Relaxed structures: Cmcm FeAl6(100) on P4/mmm TiAlN2(110) [rock salt (100)]

2 cells of FeAl6(100) on 6 of TiAlN2(110), with [001] along [001]; the film is strained by −2.9% and −2.9% in the plane and +1.6% along its normal. The learned potential PET-MAD placed the film on the substrate, for up to three pairs of terminations. DFT then relaxed up to 6 Å on each side of the interface, with the rest of the substrate held and the rest of the film rigid, and the same atoms of each slab alone.

The interface (132 Al, 16 Fe, 72 N and 36 Ti atoms), relaxed in r2SCAN+rVV10:
256
Lattice="0 8.4131 0 -12.4028 0 0 0 0 40.32" pbc="T T F"
N -10.337 2.101 7.118
N -6.203 2.101 7.118
N -2.069 2.101 7.118
N -10.337 6.307 7.118
N -6.203 6.307 7.118
N -2.069 6.307 7.118
Al -10.335 0.001 7.335
Al -6.201 0.001 7.335
Al -2.067 0.001 7.335
Ti -8.27 2.103 7.332
Ti -4.135 2.103 7.332
Ti -0.001 2.103 7.332
Al -10.335 4.208 7.335
N -8.271 4.206 7.312
Al -6.201 4.208 7.335
N -4.136 4.206 7.312
Al -2.067 4.208 7.335
N -0.002 4.206 7.312
Ti -8.27 6.31 7.332
Ti -4.135 6.31 7.332
Ti -0.001 6.31 7.332
N -8.271 8.412 7.312
N -4.136 8.412 7.312
N -0.002 8.412 7.312
N -10.337 0 9.342
Al -8.268 0 9.324
N -6.203 0 9.342
Al -4.134 0 9.324
N -2.069 0 9.342
Al 0 0 9.324
Ti -10.338 2.101 9.341
N -8.271 2.102 9.296
Ti -6.204 2.101 9.341
N -4.137 2.102 9.296
Ti -2.069 2.101 9.341
N -0.002 2.102 9.296
N -10.337 4.206 9.342
Al -8.268 4.207 9.324
N -6.203 4.206 9.342
Al -4.134 4.207 9.324
N -2.069 4.206 9.342
Al 0 4.207 9.324
Ti -10.338 6.308 9.341
N -8.271 6.308 9.296
Ti -6.204 6.308 9.341
N -4.137 6.308 9.296
Ti -2.069 6.308 9.341
N -0.002 6.308 9.296
Al -10.335 0.001 11.384
N -8.269 0.001 11.373
Al -6.201 0.001 11.384
N -4.135 0.001 11.373
Al -2.066 0.001 11.384
N -0.001 0.001 11.373
N -10.337 2.103 11.384
Ti -8.27 2.102 11.362
N -6.203 2.103 11.384
Ti -4.135 2.102 11.362
N -2.069 2.103 11.384
Ti -0.001 2.102 11.362
Al -10.335 4.207 11.384
N -8.269 4.207 11.373
Al -6.201 4.207 11.384
N -4.135 4.207 11.373
Al -2.066 4.207 11.384
N -0.001 4.207 11.373
N -10.337 6.309 11.384
Ti -8.27 6.309 11.362
N -6.203 6.309 11.384
Ti -4.135 6.309 11.362
N -2.069 6.309 11.384
Ti -0.001 6.309 11.362
N -6.204 0.007 13.435
Al -4.129 0.015 13.432
N -2.065 0.004 13.426
N -8.269 2.096 13.437
N -4.137 2.12 13.429
N 0.001 2.098 13.43
Al -12.395 4.2 13.438
N -10.332 4.193 13.439
Al -8.267 4.196 13.44
N -6.204 4.211 13.426
Al -4.139 4.222 13.432
N -2.065 4.214 13.435
N -8.27 6.304 13.431
N -4.133 6.327 13.429
N -0.001 6.303 13.438
N -10.34 8.399 13.439
Al -8.276 8.407 13.438
Al -0.001 8.403 13.44
Ti -10.334 2.088 13.479
Ti -6.205 2.117 13.475
Ti -2.067 2.103 13.465
Ti -10.338 6.294 13.479
Ti -6.203 6.31 13.465
Ti -2.064 6.324 13.475
Al -6.195 0.028 15.453
N -4.127 0.04 15.472
Al -2.076 0.008 15.503
N -10.337 2.059 15.498
Ti -8.272 2.079 15.54
N -6.202 2.143 15.514
Ti -4.131 2.147 15.523
N -2.071 2.094 15.473
Ti 0 2.08 15.523
N -12.389 4.187 15.488
Al -10.329 4.162 15.507
N -8.26 4.186 15.493
Al -6.192 4.215 15.503
N -4.141 4.247 15.472
Al -2.073 4.235 15.453
Ti -12.399 6.285 15.54
N -10.335 6.265 15.498
Ti -8.269 6.287 15.523
N -6.198 6.3 15.473
N -2.066 6.35 15.514
Ti -4.137 6.354 15.523
Al -10.342 8.368 15.507
N -8.282 8.393 15.488
N -0.009 8.393 15.493
N -6.186 0.038 17.38
N -2.081 4.245 17.38
N -2.088 0.033 17.511
Al -4.206 0.108 17.535
Ti -10.359 1.986 17.511
Ti -2.056 2.182 17.474
N -10.279 4.11 17.489
N -6.179 4.24 17.511
Al -0.11 4.167 17.547
Al -4.062 4.314 17.535
Ti -10.31 6.193 17.511
Ti -6.211 6.389 17.474
N -10.391 8.316 17.489
Al -8.157 8.374 17.547
Ti -6.183 2.11 17.55
N -0.015 2.071 17.644
Al -8.229 4.157 17.576
N -8.253 6.277 17.644
Ti -2.085 6.316 17.55
Al -0.038 8.364 17.575
N -8.268 2.064 17.676
N -4.126 2.222 17.65
N 0 6.27 17.677
N -4.142 6.429 17.65
Al -2.309 0.357 19.547
Al -10.492 3.812 19.495
Al -5.957 4.563 19.548
Al -10.177 8.02 19.494
Al -8.495 1.63 19.597
Al -0.132 2.13 19.637
Al -3.903 2.613 19.589
Al -12.173 5.837 19.598
Al -8.134 6.337 19.636
Al -4.362 6.82 19.589
Al -1.766 3.84 20.718
Al -6.498 8.046 20.718
Al -6.256 2.189 20.752
Al -8.21 4.062 20.844
Al -2.009 6.396 20.752
Al -0.055 8.269 20.845
Fe -4.346 0.73 20.861
Fe -10.559 1.414 20.851
Fe -3.918 4.937 20.86
Fe -10.108 5.62 20.85
Al -10.549 3.37 22.096
Al -10.117 7.576 22.096
Al -2.291 1.1 22.158
Al -8.506 1.251 22.214
Al -4.181 3.03 22.161
Al -5.973 5.306 22.158
Al -12.161 5.457 22.214
Al -4.083 7.237 22.161
Al -5.455 0.946 23.162
Al -11.619 1.105 23.154
Al -7.114 3.194 23.236
Al -0.912 3.19 23.196
Al -2.809 5.152 23.161
Al -9.047 5.312 23.153
Al -7.351 7.397 23.195
Al -1.15 7.401 23.235
Al -3.188 2.401 24.546
Al -9.379 2.517 24.509
Al -5.074 6.607 24.544
Al -11.287 6.723 24.507
Fe -7.442 1.137 24.597
Fe -1.238 1.111 24.569
Al -5.028 4.056 24.576
Al -11.227 4.151 24.58
Fe -7.025 5.318 24.568
Fe -0.821 5.344 24.597
Al -3.235 8.262 24.576
Al -9.439 8.357 24.58
Al -11.61 1.141 25.921
Al -5.408 1.141 25.921
Al -7.23 3.247 25.888
Al -1.029 3.247 25.888
Al -9.058 5.351 25.922
Al -2.856 5.351 25.922
Al -7.233 7.451 25.887
Al -1.032 7.451 25.887
Al -8.509 1.141 26.951
Al -2.308 1.141 26.951
Al -10.33 3.246 26.986
Al -4.128 3.246 26.986
Al -12.157 5.349 26.951
Al -5.955 5.349 26.951
Al -10.337 7.452 26.985
Al -4.136 7.452 26.985
Fe -10.552 1.141 28.309
Fe -4.351 1.141 28.309
Al -6.312 2.426 28.31
Al -0.11 2.426 28.31
Al -8.146 4.072 28.309
Al -1.944 4.072 28.309
Fe -10.115 5.349 28.309
Fe -3.914 5.349 28.309
Al -8.156 6.635 28.307
Al -1.954 6.635 28.307
Al -6.316 8.27 28.31
Al -0.114 8.27 28.31
Al -10.33 7.454 29.65
Al -4.129 7.454 29.65
Al -8.548 1.146 29.699
Al -2.346 1.146 29.699
Al -10.335 3.248 29.65
Al -4.134 3.248 29.65
Al -12.118 5.354 29.703
Al -5.916 5.354 29.703
Al -11.643 1.138 30.628
Al -5.441 1.138 30.628
Al -9.029 5.347 30.631
Al -2.828 5.347 30.631
Al -7.226 3.248 30.733
Al -1.025 3.248 30.733
Al -7.245 7.454 30.73
Al -1.043 7.454 30.73
Fe -7.494 1.145 31.933
Fe -1.292 1.145 31.933
Fe -6.976 5.352 31.934
Fe -0.774 5.352 31.934
Al -9.454 2.4 32.258
Al -3.253 2.4 32.258
Al -11.212 4.105 32.283
Al -5.011 4.105 32.283
Al -11.213 6.604 32.258
Al -5.012 6.604 32.258
Al -9.462 8.314 32.281
Al -3.26 8.314 32.281
Al -11.669 1.158 33.254
Al -5.467 1.158 33.254
Al -7.235 3.255 33.322
Al -1.033 3.255 33.322
Al -9.004 5.358 33.262
Al -2.803 5.358 33.262
Al -7.23 7.46 33.316
Al -1.029 7.46 33.316

The strained slab of Cmcm FeAl6(100) alone (96 Al and 16 Fe atoms), relaxed in r2SCAN+rVV10:
112
Lattice="0 8.4131 0 -12.4028 0 0 0 0 26.88" pbc="T T F"
Al -8.614 1.533 6.556
Al -2.413 1.538 6.556
Al -10.513 3.449 6.557
Al -4.317 3.45 6.557
Al -12.046 5.736 6.557
Al -5.843 5.741 6.556
Al -10.146 7.659 6.561
Al -3.939 7.66 6.561
Al -6.379 0.161 6.943
Al -8.078 4.367 6.93
Al -1.881 4.366 6.92
Al -0.181 0.162 6.955
Al -6.445 2.576 7.848
Al -0.242 2.582 7.846
Al -8.014 6.779 7.845
Al -1.811 6.773 7.846
Fe -10.643 1.29 7.853
Fe -4.442 1.29 7.853
Fe -10.015 5.496 7.85
Fe -3.814 5.496 7.85
Al -10.067 3.347 9.063
Al -3.865 3.346 9.061
Al -10.587 7.553 9.066
Al -4.387 7.553 9.064
Al -8.537 1.066 9.168
Al -2.334 1.066 9.166
Al -12.12 5.272 9.168
Al -5.919 5.272 9.167
Al -11.664 1.349 10.109
Al -5.461 1.349 10.11
Al -8.995 5.554 10.109
Al -2.795 5.553 10.11
Al -7.409 3.333 10.211
Al -1.208 3.333 10.211
Al -7.048 7.54 10.209
Al -0.846 7.54 10.209
Al -11.28 4.032 11.485
Al -5.079 4.032 11.485
Al -9.376 8.238 11.485
Al -3.175 8.238 11.484
Fe -7.442 1.176 11.571
Fe -1.241 1.177 11.571
Al -9.454 2.378 11.555
Al -3.252 2.379 11.555
Fe -7.014 5.383 11.57
Fe -0.813 5.383 11.569
Al -11.204 6.586 11.554
Al -5.003 6.586 11.553
Al -11.605 1.151 12.9
Al -5.404 1.151 12.9
Al -7.226 3.257 12.867
Al -1.025 3.257 12.867
Al -9.053 5.361 12.901
Al -2.852 5.361 12.901
Al -7.229 7.461 12.866
Al -1.027 7.461 12.866
Al -8.505 1.151 13.93
Al -2.303 1.151 13.93
Al -12.152 5.359 13.93
Al -5.951 5.359 13.93
Al -10.325 3.256 13.965
Al -4.124 3.256 13.965
Al -10.333 7.462 13.964
Al -4.132 7.462 13.964
Fe -10.548 1.151 15.288
Fe -4.346 1.151 15.288
Al -6.308 2.436 15.289
Al -0.106 2.436 15.289
Al -8.141 4.082 15.288
Al -1.94 4.082 15.288
Fe -10.111 5.359 15.288
Fe -3.909 5.359 15.288
Al -8.151 6.645 15.285
Al -1.95 6.645 15.285
Al -6.311 8.28 15.289
Al -0.11 8.28 15.289
Al -10.331 3.258 16.629
Al -4.129 3.258 16.629
Al -10.326 7.463 16.629
Al -4.125 7.463 16.629
Al -8.543 1.156 16.678
Al -2.342 1.156 16.678
Al -12.113 5.364 16.682
Al -5.912 5.364 16.682
Al -11.639 1.148 17.607
Al -5.437 1.148 17.607
Al -9.025 5.357 17.609
Al -2.823 5.357 17.609
Al -7.222 3.259 17.712
Al -1.021 3.259 17.712
Al -7.24 7.464 17.709
Al -1.039 7.464 17.709
Fe -7.49 1.155 18.912
Fe -1.288 1.155 18.912
Fe -6.972 5.362 18.913
Fe -0.77 5.362 18.913
Al -9.45 2.41 19.237
Al -3.249 2.41 19.237
Al -11.209 6.614 19.237
Al -5.007 6.614 19.237
Al -11.208 4.115 19.262
Al -5.007 4.115 19.262
Al -9.457 8.324 19.259
Al -3.256 8.324 19.259
Al -11.664 1.168 20.233
Al -5.463 1.168 20.233
Al -9 5.368 20.241
Al -2.798 5.368 20.241
Al -7.23 3.265 20.301
Al -1.029 3.265 20.301
Al -7.226 7.47 20.295
Al -1.024 7.47 20.295
